Relaxed surfaces of Fe4AlSi3Th4 (P4mm)

Miller indices refer to the conventional cell with roughly a = 5.8 Å, c = 7.0 Å. A slab's termination, or an adsorbate's site, needn't be the most stable one. Unless it was free, the lattice is the bulk crystal's, which may come from another functional.

A (001) slab (2 Al, 8 Fe, 6 Si and 8 Th atoms), relaxed in r2SCAN with the first 8 atoms held:
24
Lattice="5.8342 0 0 0 5.8342 0 0 0 26.6735" pbc="T T F"
Al 0 0 11.099
Si 2.917 2.917 11.064
Th 2.917 0 11.973
Th 0 2.917 11.973
Th 0 0 14.711
Th 2.917 2.917 14.701
Si 2.917 0 15.607
Si 0 2.917 15.607
Th 0 0 7.868
Th 2.917 2.917 7.858
Si 2.917 0 8.714
Si 0 2.917 8.714
Fe 1.481 1.481 9.844
Fe 4.353 1.481 9.845
Fe 1.481 4.353 9.845
Fe 4.353 4.353 9.844
Fe 1.481 1.481 16.771
Fe 4.353 1.481 16.77
Fe 1.481 4.353 16.77
Fe 4.353 4.353 16.771
Al 0 0 17.998
Si 2.917 2.917 17.954
Th 2.917 0 18.807
Th 0 2.917 18.807
